Relaxed surfaces of FeRhAl2 (P4/mmm)

Miller indices refer to the conventional cell with roughly a = 2.9 Å, c = 5.8 Å. A slab's termination, or an adsorbate's site, needn't be the most stable one. Unless it was free, the lattice is the bulk crystal's, which may come from another functional.

A (102) slab (10 Al, 5 Fe and 5 Rh atoms, net moment 6.2 μB), relaxed in PBEsol:
20
Lattice="2.9021 0 0 0 8.2259 0 0 0 22.6913" pbc="T T F"
Al 1.451 3.96 6.926
Al 1.451 8.091 7.142
Rh 0 1.964 7.28
Fe 0 5.956 7.381
Fe 0 4.227 9.082
Rh 0 0.014 9.333
Al 1.451 2.131 9.323
Al 1.451 6.205 9.319
Al 1.451 4.059 11.232
Fe 0 2.083 11.346
Rh 0 6.195 11.346
Al 1.451 0.106 11.459
Al 1.451 2.034 13.369
Rh 0 4.151 13.358
Al 1.451 6.186 13.372
Fe 0 8.164 13.609
Fe 0 6.435 15.31
Rh 0 2.201 15.411
Al 1.451 4.3 15.549
Al 1.451 0.205 15.766

A (110) slab (10 Al, 5 Fe and 5 Rh atoms, net moment 6.4 μB), relaxed in PBEsol:
20
Lattice="4.1043 0 0 0 5.8288 0 0 0 22.5485" pbc="T T F"
Al 2.052 1.475 6.995
Al 2.052 4.354 6.995
Rh 0 2.914 7.197
Fe 0 0 7.34
Fe 2.052 0 9.061
Rh 2.052 2.914 9.222
Al 0 1.434 9.261
Al 0 4.395 9.261
Fe 0 0 11.274
Al 2.052 1.356 11.274
Rh 0 2.914 11.274
Al 2.052 4.473 11.274
Al 0 1.434 13.287
Rh 2.052 2.914 13.327
Al 0 4.395 13.287
Fe 2.052 0 13.487
Fe 0 0 15.209
Rh 0 2.914 15.351
Al 2.052 1.475 15.553
Al 2.052 4.354 15.553

A (101) slab (16 Al, 8 Fe and 8 Rh atoms, net moment 6.4 μB), relaxed in PBEsol:
32
Lattice="2.9021 0 0 0 13.0227 0 0 0 24.7318" pbc="T T F"
Fe 0 12.914 7.49
Al 1.451 10.877 7.608
Al 1.451 4.512 7.971
Rh 0 2.615 8.472
Rh 0 9.117 8.516
Al 1.451 7.125 9.039
Al 1.451 0.761 9.224
Fe 0 11.807 9.534
Fe 0 5.264 9.725
Al 1.451 9.845 10.42
Al 1.451 3.369 10.463
Rh 0 1.348 11.15
Rh 0 7.816 11.073
Al 1.451 12.279 11.591
Al 1.451 5.797 11.68
Fe 0 10.442 12.319
Fe 0 3.918 12.413
Al 1.451 2.081 13.14
Al 1.451 8.563 13.051
Rh 0 13.012 13.582
Rh 0 6.545 13.659
Al 1.451 4.515 14.312
Al 1.451 10.991 14.268
Fe 0 9.096 15.006
Fe 0 2.553 15.197
Al 1.451 0.576 15.508
Al 1.451 7.235 15.693
Rh 0 5.243 16.216
Rh 0 11.745 16.26
Al 1.451 9.848 16.761
Al 1.451 3.483 17.124
Fe 0 1.446 17.242

A (103) slab (28 Al, 14 Fe and 14 Rh atoms, net moment 13.9 μB), relaxed in PBEsol:
56
Lattice="2.9021 0 0 0 20.955 0 0 0 25.6417" pbc="T T F"
Fe 0 20.667 7.336
Al 1.451 1.864 7.528
Al 1.451 12.691 7.562
Rh 0 3.896 8.023
Rh 0 14.604 8.006
Al 1.451 5.92 8.051
Al 1.451 16.643 8.306
Fe 0 18.674 8.647
Fe 0 7.768 8.881
Al 1.451 9.874 9.026
Al 1.451 20.545 9.314
Rh 0 11.968 9.464
Rh 0 1.591 9.684
Al 1.451 14.144 10.009
Al 1.451 3.671 10.063
Fe 0 5.76 10.239
Fe 0 16.172 10.318
Al 1.451 18.109 10.715
Al 1.451 7.666 10.828
Rh 0 9.687 11.191
Rh 0 20.155 11.314
Al 1.451 11.753 11.632
Al 1.451 1.286 11.776
Fe 0 13.716 11.926
Fe 0 3.267 12.031
Al 1.451 15.695 12.248
Al 1.451 5.2 12.324
Rh 0 7.276 12.821
Rh 0 17.753 12.821
Al 1.451 9.351 13.318
Al 1.451 19.811 13.393
Fe 0 11.284 13.611
Fe 0 0.836 13.716
Al 1.451 13.265 13.866
Al 1.451 2.798 14.01
Rh 0 15.351 14.327
Rh 0 4.865 14.45
Al 1.451 6.886 14.814
Al 1.451 17.397 14.926
Fe 0 19.335 15.324
Fe 0 8.792 15.403
Al 1.451 0.407 15.633
Al 1.451 10.881 15.579
Rh 0 12.96 15.957
Rh 0 2.583 16.177
Al 1.451 14.961 16.327
Al 1.451 4.677 16.616
Fe 0 6.784 16.761
Fe 0 16.832 16.994
Al 1.451 18.863 17.335
Al 1.451 8.632 17.591
Rh 0 10.655 17.619
Rh 0 20.902 17.635
Al 1.451 1.86 18.08
Al 1.451 12.687 18.114
Fe 0 14.839 18.306
